Relaxed point defects in GaAlAsP (R3m)

Each is one defect in a periodic cell, named by the atoms that it adds and removes. Nearby atoms may have rearranged, and its site needn't be the most stable one. Unless it was free, the lattice is the bulk crystal's, which may come from another functional.

Pd in place of one Al atom (Al11As12Ga12P12Pd, charge -2, atomic moments summing to 0.6 μB), relaxed in r2SCAN:
48
Lattice="-7.875 2.2733 -6.4316 -1.9688 -7.9566 -6.4316 -9.8438 1.1367 6.4316" pbc="T T T"
Al -9.849 -3.405 -9.739
As -7.85 -4.547 -8.961
As -11.826 -4.534 -8.904
Ga -15.707 -4.584 -6.482
Ga -7.877 -4.563 -6.511
Ga -11.738 -4.568 -6.428
Ga -3.931 -4.556 -6.431
Ga -9.842 -1.145 -6.415
Ga -5.901 -1.145 -6.431
Ga -7.893 2.252 -6.369
P -9.772 -5.659 -5.728
P -5.911 -5.684 -5.686
P -15.731 -2.283 -5.707
P -11.803 -2.282 -5.662
P -7.867 -2.299 -5.687
P -13.724 -5.683 -5.632
P -9.861 1.114 -5.612
Pd -9.924 -5.745 -3.445
Al -15.727 -2.275 -3.353
Al -13.708 -5.702 -3.255
Al -5.97 -5.733 -3.307
Al -11.772 -2.271 -3.275
Al -7.939 -2.326 -3.308
Al -3.941 -2.29 -3.289
Al -13.746 1.149 -3.275
Al -9.845 1.122 -3.255
Al -5.892 1.108 -3.308
As -7.936 -6.849 -2.477
As -9.887 -3.471 -2.476
As -13.774 -3.402 -2.459
As -5.918 -3.431 -2.476
As -15.726 -0.019 -2.458
As -7.859 -0.04 -2.476
As -1.955 -3.41 -2.446
As -11.805 -0.011 -2.416
As -3.918 -0.009 -2.446
Ga -9.837 -3.382 -0.05
Ga -5.892 -3.416 -0.016
Ga -11.776 0.003 0.037
Ga -3.932 -0.013 0.016
Ga -7.845 0.05 0
P -11.802 -4.535 0.77
P -13.765 -1.139 0.776
P -9.8 -1.115 0.801
P -5.897 -1.144 0.77
P -15.726 2.259 0.77
Al -9.81 -1.087 3.177
As -9.82 1.135 4.101

Pd in place of one Al atom (Al11As12Ga12P12Pd, atomic moments summing to 0.6 μB), relaxed in r2SCAN:
48
Lattice="-7.875 2.2733 -6.4316 -1.9688 -7.9566 -6.4316 -9.8438 1.1367 6.4316" pbc="T T T"
Ga -9.823 -5.674 -12.808
Al -9.858 -3.37 -9.724
As -7.913 -4.572 -8.914
As -11.831 -4.522 -8.874
Ga -15.751 -4.585 -6.465
Ga -7.874 -4.55 -6.456
Ga -11.77 -4.539 -6.401
Ga -3.949 -4.543 -6.434
Ga -5.904 -1.151 -6.438
Ga -9.845 -1.127 -6.422
P -13.749 -5.678 -5.664
P -5.912 -5.691 -5.69
P -15.781 -2.294 -5.728
P -7.878 -2.281 -5.691
P -11.83 -2.248 -5.689
P -9.829 1.141 -5.655
P -9.802 -5.663 -5.63
Al -5.967 -5.724 -3.325
Al -13.717 -5.646 -3.294
Pd -9.754 -5.634 -3.279
Al -15.8 -2.307 -3.35
Al -7.938 -2.314 -3.326
Al -3.951 -2.286 -3.302
Al -11.885 -2.194 -3.326
Al -13.746 1.028 -3.327
Al -5.875 1.1 -3.294
Al -9.806 1.154 -3.283
As -7.908 -6.985 -2.503
As -13.816 -3.378 -2.461
As -10 -3.362 -2.5
As -5.948 -3.438 -2.491
As -15.738 -0.053 -2.464
As -1.947 -3.361 -2.444
As -11.771 0.02 -2.429
As -7.859 -0.036 -2.444
As -3.882 -0.012 -2.446
Ga -9.877 -3.395 -0.03
Ga -5.932 -3.428 -0.044
Ga -11.799 0.004 0.023
Ga -7.843 0.029 0.028
Ga -3.927 -0.012 0.008
P -5.89 -1.168 0.741
P -11.825 -4.529 0.771
P -13.778 -1.137 0.765
P -9.819 -1.116 0.768
P -15.738 2.251 0.77
Al -9.777 -1.102 3.138
As -9.751 1.189 4.029

Pd in place of one Al atom (Al11As12Ga12P12Pd, charge +2, atomic moments summing to 0.6 μB), relaxed in r2SCAN:
48
Lattice="-7.875 2.2733 -6.4316 -1.9688 -7.9566 -6.4316 -9.8438 1.1367 6.4316" pbc="T T T"
Ga -9.824 -5.673 -12.789
Al -9.849 -3.375 -9.718
As -7.908 -4.566 -8.895
As -11.837 -4.527 -8.879
Ga -15.778 -4.534 -6.406
Ga -11.82 -4.509 -6.409
Ga -7.834 -4.527 -6.431
Ga -3.939 -4.53 -6.424
Ga -13.778 -1.135 -6.42
Ga -9.832 -1.124 -6.418
P -13.778 -5.676 -5.699
P -9.822 -5.672 -5.702
P -5.898 -5.684 -5.681
P -15.755 -2.276 -5.673
P -7.871 -2.27 -5.681
P -11.805 -2.249 -5.673
P -9.829 1.145 -5.667
Pd -9.877 -5.698 -3.385
Al -13.773 -5.624 -3.325
Al -5.932 -5.648 -3.319
Al -15.766 -2.285 -3.288
Al -7.858 -2.312 -3.319
Al -3.921 -2.266 -3.311
Al -11.841 -2.236 -3.311
Al -13.764 1.095 -3.312
Al -5.878 1.114 -3.287
Al -9.816 1.153 -3.284
As -7.937 -6.846 -2.485
As -9.897 -3.444 -2.484
As -13.788 -3.386 -2.445
As -5.901 -3.407 -2.438
As -1.957 -3.373 -2.438
As -15.732 -0.021 -2.448
As -11.788 0.016 -2.445
As -7.871 -0.03 -2.448
As -3.899 -0.009 -2.44
Ga -9.848 -3.44 0.026
Ga -15.738 -0.01 0.004
Ga -11.804 0.004 0.001
Ga -7.845 -0.026 0.022
Ga -3.92 0.002 0.011
P -9.834 -1.139 0.733
P -11.823 -4.539 0.761
P -13.773 -1.13 0.759
P -5.882 -1.142 0.757
P -15.747 2.259 0.761
Al -9.788 -1.162 3.107
As -9.83 1.142 3.997

Pt in place of one Al atom (Al11As12Ga12P12Pt, charge +1), relaxed in r2SCAN:
48
Lattice="-7.875 2.2733 -6.4316 -1.9688 -7.9566 -6.4316 -9.8438 1.1367 6.4316" pbc="T T T"
Al -9.85 -3.373 -9.719
As -7.928 -4.582 -8.868
As -11.815 -4.529 -8.858
Ga -15.769 -4.573 -6.454
Ga -19.647 -4.522 -6.401
Ga -11.786 -4.529 -6.382
Ga -7.864 -4.544 -6.397
Ga -3.952 -4.54 -6.433
Ga -5.903 -1.154 -6.438
Ga -9.841 -1.123 -6.43
P -13.768 -5.676 -5.687
P -5.903 -5.7 -5.678
P -15.785 -2.299 -5.714
P -7.881 -2.269 -5.677
P -11.828 -2.241 -5.693
P -9.811 1.152 -5.683
P -9.828 -5.683 -5.552
Al -5.935 -5.715 -3.316
Al -13.748 -5.632 -3.319
Al -15.812 -2.313 -3.321
Al -7.914 -2.293 -3.315
Al -3.95 -2.286 -3.31
Al -11.909 -2.179 -3.336
Al -13.744 0.999 -3.338
Al -5.875 1.107 -3.291
Al -9.792 1.162 -3.299
Pt -9.727 -5.62 -3.249
As -7.902 -6.997 -2.534
As -13.818 -3.379 -2.458
As -10.009 -3.352 -2.527
As -5.945 -3.438 -2.482
As -15.741 -0.052 -2.462
As -3.887 -0.016 -2.453
As -1.952 -3.363 -2.45
As -11.758 0.028 -2.439
As -7.858 -0.02 -2.43
Ga -9.872 -3.416 -0.017
Ga -5.933 -3.43 -0.039
Ga -11.803 0.003 0.011
Ga -7.843 0.006 0.046
Ga -3.921 -0.012 -0.002
P -5.882 -1.172 0.737
P -9.828 -1.132 0.745
P -11.825 -4.531 0.762
P -13.778 -1.137 0.756
P -15.745 2.254 0.759
Al -9.781 -1.133 3.113
As -9.759 1.187 3.951

Pt in place of one Al atom (Al11As12Ga12P12Pt, charge +3), relaxed in r2SCAN:
48
Lattice="-7.875 2.2733 -6.4316 -1.9688 -7.9566 -6.4316 -9.8438 1.1367 6.4316" pbc="T T T"
Ga -9.84 -5.679 -12.786
Al -9.854 -3.38 -9.729
As -7.908 -4.559 -8.908
As -11.848 -4.537 -8.895
Ga -15.801 -4.514 -6.371
Ga -11.858 -4.49 -6.433
Ga -7.825 -4.511 -6.45
Ga -13.768 -1.118 -6.397
Ga -9.83 -1.124 -6.431
P -13.794 -5.679 -5.73
P -9.833 -5.663 -5.717
P -5.898 -5.675 -5.696
P -15.739 -2.265 -5.657
P -7.867 -2.262 -5.694
P -11.795 -2.249 -5.676
P -9.841 1.142 -5.685
Pt -9.91 -5.717 -3.426
Al -13.808 -5.62 -3.351
Al -5.91 -5.598 -3.336
Al -15.752 -2.274 -3.272
Al -11.823 -2.266 -3.32
Al -7.806 -2.305 -3.336
Al -3.909 -2.251 -3.327
Al -13.786 1.13 -3.319
Al -9.837 1.148 -3.305
Al -5.89 1.12 -3.295
As -7.951 -6.747 -2.468
As -9.819 -3.502 -2.474
As -13.775 -3.396 -2.455
As -15.736 -0.002 -2.456
As -11.802 0.012 -2.463
As -7.891 -0.022 -2.46
As -5.873 -3.384 -2.419
As -1.967 -3.378 -2.448
As -3.913 -0.005 -2.448
Ga -13.779 -3.389 -0.003
Ga -7.858 -0.052 0.002
Ga -15.736 -0.003 -0.006
Ga -11.823 0 -0.023
Ga -3.922 0.012 0.002
Ga -9.841 -3.464 0.057
P -11.828 -4.545 0.749
P -13.779 -1.13 0.746
P -9.851 -1.144 0.701
P -5.884 -1.117 0.756
P -15.761 2.264 0.753
Al -9.805 -1.192 3.079
As -9.845 1.134 3.972

Pt in place of one Al atom (Al11As12Ga12P12Pt, charge -1, atomic moments summing to 1.2 μB), loosely relaxed in r2SCAN:
48
Lattice="-7.875 2.2733 -6.4316 -1.9688 -7.9566 -6.4316 -9.8438 1.1367 6.4316" pbc="T T T"
Al -9.844 -3.402 -9.739
As -7.885 -4.556 -8.894
As -11.805 -4.54 -8.885
Ga -15.737 -4.576 -6.47
Ga -11.768 -4.563 -6.41
Ga -7.91 -4.574 -6.422
Ga -3.945 -4.551 -6.436
Ga -9.852 -1.141 -6.428
Ga -5.912 -1.145 -6.437
P -13.758 -5.682 -5.662
P -5.914 -5.69 -5.679
P -15.769 -2.289 -5.704
P -11.823 -2.27 -5.675
P -7.881 -2.285 -5.68
P -9.839 1.136 -5.673
P -9.839 -5.689 -5.592
Al -13.742 -5.686 -3.293
Al -5.93 -5.721 -3.306
Pt -9.738 -5.622 -3.291
Al -15.771 -2.289 -3.329
Al -7.917 -2.282 -3.307
Al -3.954 -2.287 -3.301
Al -11.841 -2.237 -3.304
Al -13.762 1.089 -3.306
Al -9.831 1.141 -3.3
Al -5.897 1.127 -3.307
As -7.854 -6.923 -2.481
As -13.799 -3.403 -2.463
As -5.933 -3.43 -2.476
As -1.965 -3.397 -2.457
As -9.92 -3.342 -2.475
As -15.75 -0.023 -2.464
As -7.863 -0.003 -2.458
As -3.921 -0.009 -2.457
As -11.795 0.008 -2.444
Ga -11.802 -6.817 -0.017
Ga -9.858 -3.388 -0.035
Ga -5.919 -3.422 -0.02
Ga -11.801 0.004 0.011
Ga -7.864 0.038 0.016
Ga -3.942 -0.012 0.002
P -11.812 -4.541 0.756
P -5.906 -1.153 0.755
P -13.782 -1.139 0.762
P -9.828 -1.122 0.771
P -15.743 2.268 0.757
Al -9.823 -1.104 3.14
As -9.783 1.17 3.965

Pt in place of one Al atom (Al11As12Ga12P12Pt, charge -3), loosely relaxed in r2SCAN:
48
Lattice="-7.875 2.2733 -6.4316 -1.9688 -7.9566 -6.4316 -9.8438 1.1367 6.4316" pbc="T T T"
Al -9.858 -3.411 -9.766
As -7.859 -4.521 -8.953
As -11.824 -4.535 -8.936
Ga -15.705 -4.569 -6.483
Ga -11.762 -4.591 -6.45
Ga -7.954 -4.575 -6.475
Ga -3.957 -4.554 -6.436
Ga -9.884 -1.155 -6.425
Ga -5.937 -1.127 -6.435
P -9.845 -5.665 -5.656
P -5.947 -5.674 -5.687
P -15.757 -2.266 -5.699
P -11.833 -2.3 -5.659
P -7.9 -2.29 -5.683
P -9.904 1.115 -5.653
P -13.751 -5.682 -5.629
Pt -9.832 -5.644 -3.425
Al -13.739 -5.727 -3.257
Al -5.965 -5.716 -3.306
Al -11.771 -2.299 -3.27
Al -7.941 -2.285 -3.303
Al -3.971 -2.278 -3.297
Al -15.736 -2.25 -3.345
Al -9.886 1.126 -3.295
Al -13.792 1.208 -3.268
Al -5.926 1.15 -3.334
As -7.907 -6.798 -2.451
As -13.79 -3.412 -2.465
As -5.934 -3.413 -2.472
As -1.993 -3.415 -2.461
As -15.766 0.016 -2.464
As -7.881 0.009 -2.504
As -3.969 0.003 -2.459
As -9.851 -3.409 -2.44
As -11.849 -0.007 -2.444
Ga -5.913 -3.399 -0.002
Ga -9.849 -3.341 -0.043
Ga -11.81 0.012 0.015
Ga -3.984 -0.004 0.008
Ga -0.049 -0.013 -0.031
Ga -7.899 0.091 -0.019
P -11.815 -4.534 0.746
P -15.754 2.289 0.746
P -13.8 -1.131 0.766
P -9.835 -1.091 0.805
P -5.953 -1.117 0.772
Al -9.869 -1.054 3.176
As -9.804 1.176 4.005

Pt in place of one Al atom (Al11As12Ga12P12Pt, charge -2, atomic moments summing to 0.6 μB), loosely relaxed in r2SCAN:
48
Lattice="-7.875 2.2733 -6.4316 -1.9688 -7.9566 -6.4316 -9.8438 1.1367 6.4316" pbc="T T T"
Al -9.867 -3.391 -9.744
As -7.879 -4.543 -8.955
As -11.844 -4.524 -8.915
Ga -15.721 -4.581 -6.47
Ga -7.914 -4.566 -6.498
Ga -11.764 -4.562 -6.44
Ga -3.953 -4.55 -6.431
Ga -9.863 -1.137 -6.422
Ga -5.921 -1.14 -6.43
Ga -7.899 2.266 -6.398
P -9.818 -5.663 -5.706
P -5.936 -5.68 -5.691
P -15.758 -2.276 -5.708
P -11.825 -2.276 -5.67
P -7.891 -2.295 -5.692
P -13.74 -5.677 -5.63
P -9.874 1.125 -5.631
Pt -9.834 -5.678 -3.432
Al -15.757 -2.272 -3.352
Al -13.709 -5.692 -3.258
Al -5.988 -5.723 -3.315
Al -11.803 -2.26 -3.287
Al -7.956 -2.316 -3.316
Al -3.962 -2.282 -3.294
Al -13.769 1.142 -3.288
Al -9.859 1.135 -3.273
Al -5.906 1.115 -3.313
As -7.929 -6.869 -2.458
As -13.797 -3.394 -2.46
As -9.916 -3.431 -2.459
As -5.941 -3.424 -2.479
As -1.968 -3.39 -2.453
As -15.748 -0.014 -2.459
As -7.877 -0.03 -2.487
As -3.924 -0.001 -2.451
As -11.819 -0.001 -2.427
Ga -9.86 -3.364 -0.039
Ga -5.916 -3.411 -0.018
Ga -11.798 0.012 0.029
Ga -3.953 -0.009 0.011
Ga -7.871 0.059 -0.013
P -11.821 -4.526 0.766
P -13.785 -1.133 0.771
P -9.82 -1.1 0.801
P -5.923 -1.136 0.76
P -15.743 2.266 0.766
Al -9.82 -1.063 3.172
As -9.775 1.18 4.061

Pt in place of one Al atom (Al11As12Ga12P12Pt, atomic moments summing to 0.6 μB), relaxed in r2SCAN:
48
Lattice="-7.875 2.2733 -6.4316 -1.9688 -7.9566 -6.4316 -9.8438 1.1367 6.4316" pbc="T T T"
Ga -9.843 -5.666 -12.808
Al -9.875 -3.364 -9.732
As -7.929 -4.562 -8.915
As -11.842 -4.515 -8.871
Ga -15.771 -4.576 -6.475
Ga -7.882 -4.534 -6.458
Ga -11.781 -4.526 -6.396
Ga -3.967 -4.532 -6.44
Ga -9.864 -1.115 -6.431
Ga -5.919 -1.146 -6.439
P -13.766 -5.666 -5.667
P -5.926 -5.685 -5.694
P -15.795 -2.288 -5.729
P -7.898 -2.266 -5.693
P -11.849 -2.234 -5.698
P -9.845 1.149 -5.652
P -9.806 -5.648 -5.606
Al -15.817 -2.297 -3.351
Al -5.974 -5.714 -3.33
Al -13.74 -5.64 -3.295
Pt -9.774 -5.628 -3.287
Al -7.95 -2.295 -3.329
Al -3.97 -2.277 -3.31
Al -11.91 -2.181 -3.337
Al -13.763 1.028 -3.337
Al -5.895 1.111 -3.301
Al -9.825 1.163 -3.282
As -7.922 -6.978 -2.525
As -13.832 -3.37 -2.466
As -5.963 -3.428 -2.497
As -1.969 -3.357 -2.453
As -10.017 -3.349 -2.521
As -15.755 -0.042 -2.466
As -3.905 -0.004 -2.454
As -11.788 0.029 -2.43
As -7.875 -0.019 -2.441
Ga -5.952 -3.416 -0.052
Ga -9.89 -3.393 -0.038
Ga -11.812 0.015 0.021
Ga -7.858 0.038 0.033
Ga -3.938 -0.006 0.001
P -5.903 -1.158 0.734
P -11.842 -4.518 0.762
P -13.79 -1.127 0.758
P -9.835 -1.111 0.767
P -15.754 2.258 0.761
Al -9.799 -1.097 3.138
As -9.772 1.195 4.028

Pt in place of one Al atom (Al11As12Ga12P12Pt, charge +2, atomic moments summing to 0.6 μB), relaxed in r2SCAN:
48
Lattice="-7.875 2.2733 -6.4316 -1.9688 -7.9566 -6.4316 -9.8438 1.1367 6.4316" pbc="T T T"
Ga -9.822 -5.664 -12.804
Al -9.851 -3.373 -9.725
As -7.912 -4.562 -8.894
As -11.834 -4.528 -8.885
Ga -15.781 -4.534 -6.41
Ga -11.823 -4.504 -6.418
Ga -7.841 -4.525 -6.431
Ga -9.835 -1.12 -6.431
P -13.78 -5.674 -5.711
P -9.833 -5.673 -5.665
P -5.9 -5.682 -5.691
P -15.759 -2.274 -5.685
P -7.874 -2.265 -5.691
P -11.809 -2.244 -5.684
P -9.827 1.15 -5.685
Pt -9.856 -5.684 -3.365
Al -13.783 -5.62 -3.339
Al -5.922 -5.646 -3.331
Al -15.774 -2.283 -3.297
Al -7.856 -2.296 -3.332
Al -3.927 -2.262 -3.317
Al -11.857 -2.226 -3.326
Al -13.768 1.083 -3.327
Al -5.882 1.121 -3.294
Al -9.819 1.158 -3.304
As -7.929 -6.855 -2.499
As -13.793 -3.384 -2.456
As -9.905 -3.429 -2.5
As -5.908 -3.405 -2.451
As -15.738 -0.017 -2.457
As -11.786 0.022 -2.457
As -7.875 -0.018 -2.456
As -3.902 -0.004 -2.45
As -1.959 -3.369 -2.449
Ga -13.786 -3.389 -0.003
Ga -9.853 -3.436 0.02
Ga -5.909 -3.406 -0.002
Ga -15.741 -0.007 -0.005
Ga -11.813 0.005 -0.012
Ga -7.85 -0.024 0.011
Ga -3.922 0.004 0
P -9.84 -1.133 0.721
P -5.885 -1.139 0.747
P -11.826 -4.533 0.754
P -13.777 -1.128 0.753
P -15.751 2.264 0.754
Al -9.795 -1.164 3.093
As -9.825 1.152 3.969

Ti in place of one Al atom (Al11As12Ga12P12Ti, charge +1), relaxed in r2SCAN:
48
Lattice="-7.875 2.2733 -6.4316 -1.9688 -7.9566 -6.4316 -9.8438 1.1367 6.4316" pbc="T T T"
Ga -9.84 -5.687 -12.811
Al -9.844 -3.404 -9.728
As -11.827 -4.542 -8.904
As -7.871 -4.549 -8.907
Ga -11.85 -4.521 -6.458
Ga -7.847 -4.535 -6.465
Ga -15.763 -4.542 -6.384
Ga -3.938 -4.544 -6.43
Ga -13.774 -1.134 -6.421
Ga -9.838 -1.135 -6.43
Ga -5.9 -1.144 -6.431
P -9.849 -5.688 -5.768
P -13.786 -5.687 -5.688
P -5.904 -5.683 -5.686
P -15.741 -2.272 -5.661
P -11.805 -2.268 -5.67
P -7.871 -2.278 -5.687
P -9.838 1.137 -5.671
Ti -9.876 -5.705 -3.372
Al -13.804 -5.664 -3.32
Al -5.902 -5.652 -3.324
Al -15.739 -2.272 -3.293
Al -11.814 -2.267 -3.305
Al -7.845 -2.29 -3.325
Al -3.925 -2.27 -3.302
Al -13.773 1.125 -3.304
Al -9.839 1.135 -3.3
Al -5.898 1.127 -3.296
As -15.741 0 -2.451
As -7.875 -0.021 -2.472
As -7.88 -6.792 -2.433
As -13.771 -3.409 -2.45
As -9.819 -3.434 -2.433
As -5.889 -3.402 -2.442
As -1.963 -3.409 -2.447
As -11.8 0.003 -2.448
As -3.929 -0.001 -2.447
Ga -9.844 -3.43 0.049
Ga -11.822 -0.009 -0.002
Ga -7.87 -0.049 -0.027
Ga -3.931 0 0.002
P -9.847 -1.144 0.744
P -11.819 -4.549 0.766
P -13.78 -1.139 0.764
P -5.897 -1.135 0.762
P -15.75 2.263 0.767
Al -9.837 -1.173 3.111
As -9.869 1.118 3.995

Ti in place of one Al atom (Al11As12Ga12P12Ti, charge -1, atomic moments summing to 1.5 μB), relaxed in r2SCAN:
48
Lattice="-7.875 2.2733 -6.4316 -1.9688 -7.9566 -6.4316 -9.8438 1.1367 6.4316" pbc="T T T"
Al -9.832 -3.423 -9.744
As -11.801 -4.551 -8.917
As -7.838 -4.53 -8.929
Ga -11.811 -4.567 -6.461
Ga -7.886 -4.56 -6.48
Ga -15.732 -4.558 -6.421
Ga -3.934 -4.554 -6.434
Ga -9.851 -1.156 -6.423
Ga -5.91 -1.133 -6.433
Ga -7.903 2.257 -6.419
P -9.843 -5.686 -5.757
P -13.77 -5.693 -5.653
P -5.908 -5.677 -5.684
P -15.739 -2.271 -5.669
P -11.819 -2.289 -5.668
P -7.867 -2.288 -5.684
P -9.865 1.119 -5.661
Al -13.789 -5.707 -3.285
Ti -9.847 -5.685 -3.334
Al -5.89 -5.686 -3.314
Al -15.715 -2.258 -3.314
Al -11.79 -2.273 -3.292
Al -7.865 -2.264 -3.314
Al -3.933 -2.275 -3.3
Al -9.861 1.123 -3.299
Al -5.907 1.147 -3.313
Al -13.767 1.152 -3.293
As -13.764 -3.415 -2.46
As -5.895 -3.408 -2.463
As -15.742 0.01 -2.459
As -7.87 0.006 -2.487
As -7.808 -6.833 -2.423
As -1.976 -3.432 -2.449
As -9.818 -3.346 -2.422
As -11.821 -0.007 -2.445
As -3.957 -0.003 -2.448
Ga -9.841 -3.394 0.012
Ga -5.904 -3.412 -0.003
Ga -11.815 -0.006 0.009
Ga -7.889 0.006 -0.032
Ga -3.953 -0.004 0.009
P -11.807 -4.55 0.761
P -13.785 -1.14 0.763
P -9.843 -1.128 0.779
P -5.921 -1.137 0.763
P -15.751 2.279 0.761
Al -9.863 -1.139 3.146
As -9.897 1.101 4.014

Ti in place of one Al atom (Al11As12Ga12P12Ti, charge -3, atomic moments summing to 1.4 μB), loosely relaxed in r2SCAN:
48
Lattice="-7.875 2.2733 -6.4316 -1.9688 -7.9566 -6.4316 -9.8438 1.1367 6.4316" pbc="T T T"
Al -9.849 -3.451 -9.776
As -11.828 -4.578 -8.974
As -7.831 -4.562 -9.013
Ga -7.869 -4.507 -6.558
Ga -15.681 -4.559 -6.451
Ga -11.81 -4.548 -6.503
Ga -3.942 -4.565 -6.445
Ga -9.877 -1.163 -6.438
Ga -7.924 2.207 -6.422
P -9.818 -5.586 -5.948
P -13.738 -5.719 -5.658
P -5.93 -5.678 -5.72
P -15.735 -2.263 -5.714
P -11.847 -2.289 -5.678
P -7.872 -2.277 -5.716
P -9.896 1.105 -5.654
Ti -9.857 -5.833 -3.502
Al -15.715 -2.261 -3.355
Al -6.019 1.072 -3.354
Al -13.777 -5.743 -3.286
Al -5.911 -5.688 -3.342
Al -11.769 -2.315 -3.303
Al -3.95 -2.291 -3.31
Al -7.898 -2.178 -3.336
Al -9.776 1.044 -3.287
Al -13.745 1.144 -3.321
As -9.799 -3.457 -2.521
As -1.995 -3.465 -2.46
As -13.765 -3.433 -2.484
As -5.935 -3.401 -2.499
As -15.73 -0.006 -2.466
As -11.798 -0.039 -2.463
As -3.994 0.002 -2.506
As -7.805 -6.85 -2.436
As -7.866 -0.02 -2.329
Ga -9.866 -3.43 -0.077
Ga -5.903 -3.379 -0.034
Ga -15.758 0.01 -0.013
Ga -11.795 -0.046 -0.013
Ga -3.951 -0.02 -0.037
P -11.816 -4.588 0.722
P -13.791 -1.142 0.75
P -5.867 -1.144 0.743
P -15.715 2.291 0.717
P -9.896 -1.216 0.779
Ga -7.907 0.091 1.212
Al -9.864 -1.157 3.134
As -9.901 1.068 4.028

Ti in place of one Al atom (Al11As12Ga12P12Ti, charge -2, atomic moments summing to 1.7 μB), loosely relaxed in r2SCAN:
48
Lattice="-7.875 2.2733 -6.4316 -1.9688 -7.9566 -6.4316 -9.8438 1.1367 6.4316" pbc="T T T"
Al -9.841 -3.421 -9.748
As -7.843 -4.527 -8.951
As -11.81 -4.545 -8.915
Ga -7.906 -4.564 -6.497
Ga -15.725 -4.578 -6.42
Ga -11.781 -4.556 -6.446
Ga -3.936 -4.555 -6.426
Ga -9.863 -1.156 -6.434
Ga -13.772 -1.135 -6.429
Ga -5.908 -1.138 -6.423
Ga -7.903 2.247 -6.384
P -13.746 -5.69 -5.652
P -9.836 -5.676 -5.738
P -5.924 -5.682 -5.698
P -15.742 -2.276 -5.684
P -11.814 -2.282 -5.674
P -7.879 -2.291 -5.697
P -9.88 1.112 -5.657
Al -13.764 -5.702 -3.286
Ti -9.861 -5.696 -3.319
Al -5.905 -5.687 -3.328
Al -15.72 -2.259 -3.331
Al -11.79 -2.276 -3.298
Al -7.877 -2.269 -3.328
Al -3.936 -2.272 -3.3
Al -9.856 1.122 -3.296
Al -5.909 1.141 -3.313
Al -13.777 1.154 -3.292
As -13.77 -3.409 -2.462
As -5.898 -3.405 -2.466
As -1.976 -3.427 -2.46
As -15.744 0.004 -2.457
As -7.865 -0.002 -2.475
As -3.948 0.006 -2.461
As -7.811 -6.839 -2.422
As -9.827 -3.346 -2.427
As -11.818 -0.004 -2.448
Ga -9.851 -3.392 0.008
Ga -11.811 -0.008 0.008
Ga -7.871 0.026 0
Ga -3.959 -0.018 -0.002
P -11.802 -4.547 0.76
P -13.773 -1.134 0.764
P -9.832 -1.12 0.78
P -5.917 -1.134 0.763
P -15.739 2.277 0.765
Al -9.85 -1.128 3.144
As -9.898 1.093 4.05

Ti in place of one Al atom (Al11As12Ga12P12Ti, atomic moments summing to 0.8 μB), loosely relaxed in r2SCAN:
48
Lattice="-7.875 2.2733 -6.4316 -1.9688 -7.9566 -6.4316 -9.8438 1.1367 6.4316" pbc="T T T"
Al -9.839 -3.418 -9.734
As -11.815 -4.547 -8.91
As -7.853 -4.535 -8.904
Ga -11.831 -4.539 -6.464
Ga -7.858 -4.538 -6.457
Ga -15.74 -4.541 -6.4
Ga -13.77 -1.13 -6.416
Ga -9.841 -1.139 -6.427
Ga -7.879 2.269 -6.403
P -9.848 -5.683 -5.779
P -13.776 -5.684 -5.664
P -5.903 -5.676 -5.679
P -15.737 -2.264 -5.655
P -11.805 -2.277 -5.665
P -7.866 -2.276 -5.679
P -9.845 1.135 -5.666
Ti -9.876 -5.701 -3.363
Al -13.804 -5.684 -3.294
Al -5.891 -5.661 -3.311
Al -15.722 -2.259 -3.293
Al -11.789 -2.278 -3.293
Al -7.847 -2.271 -3.311
Al -3.926 -2.268 -3.299
Al -9.855 1.131 -3.298
Al -5.909 1.143 -3.301
Al -13.773 1.161 -3.292
As -13.763 -3.41 -2.45
As -15.74 0.014 -2.452
As -7.877 -0.002 -2.479
As -7.839 -6.785 -2.416
As -9.795 -3.393 -2.418
As -5.884 -3.398 -2.444
As -1.974 -3.427 -2.448
As -11.816 -0.002 -2.446
As -3.953 0.003 -2.448
Ga -13.775 -3.41 0.003
Ga -9.835 -3.403 0.03
Ga -15.745 0.003 0.002
Ga -11.811 0 0.006
Ga -7.875 -0.016 -0.032
Ga -3.939 0.003 0.005
P -11.807 -4.548 0.764
P -13.778 -1.135 0.765
P -9.839 -1.131 0.765
P -5.906 -1.127 0.767
P -15.748 2.277 0.765
Al -9.856 -1.159 3.136
As -9.902 1.1 4.005

Cr in place of one Al atom (Al11As12CrGa12P12, charge +3, atomic moments summing to 2 μB), relaxed in r2SCAN:
48
Lattice="-7.875 2.2733 -6.4316 -1.9688 -7.9566 -6.4316 -9.8438 1.1367 6.4316" pbc="T T T"
Al -9.837 -3.396 -9.734
As -7.894 -4.56 -8.9
As -11.836 -4.55 -8.875
Ga -15.773 -4.537 -6.406
Ga -11.832 -4.526 -6.416
Ga -7.857 -4.537 -6.447
Ga -13.778 -1.135 -6.415
Ga -9.833 -1.133 -6.408
Ga -7.878 2.268 -6.394
P -13.801 -5.687 -5.705
P -9.846 -5.686 -5.698
P -5.908 -5.682 -5.691
P -15.756 -2.279 -5.688
P -11.82 -2.272 -5.683
P -7.871 -2.277 -5.691
P -9.849 1.13 -5.669
Cr -9.865 -5.703 -3.374
Al -13.774 -5.651 -3.325
Al -5.9 -5.645 -3.317
Al -15.748 -2.274 -3.32
Al -11.802 -2.266 -3.298
Al -7.84 -2.293 -3.314
Al -3.911 -2.263 -3.294
Al -13.763 1.137 -3.295
Al -9.82 1.144 -3.285
Al -5.884 1.13 -3.299
As -7.925 -6.785 -2.47
As -9.839 -3.479 -2.474
As -13.795 -3.406 -2.459
As -1.959 -3.403 -2.453
As -15.748 -0.018 -2.46
As -3.919 -0.004 -2.451
As -5.885 -3.4 -2.448
As -11.813 -0.006 -2.444
As -7.882 -0.024 -2.438
Ga -13.775 -3.403 0.006
Ga -9.845 -3.442 0.023
Ga -15.738 -0.001 0.008
Ga -11.807 0.001 0.018
Ga -7.864 -0.03 0.022
Ga -3.926 0.006 0.023
P -9.855 -1.16 0.725
P -13.782 -1.14 0.746
P -11.829 -4.555 0.75
P -5.905 -1.146 0.751
P -15.761 2.261 0.753
Al -9.811 -1.157 3.107
As -9.816 1.145 3.966
